Relaxed crystal structures

NpB2C (R-3m), relaxed in PBE:
{"group": "R-3m", "cell": {"a": 6.554, "c": 10.644}, "sites": [["Np", "3a", 0, 0, 0], ["Np", "6c", 0, 0, 0.3097], ["B", "18g", 0.2717, 0, 0.5], ["C", "9d", 0.5, 0, 0.5]]}
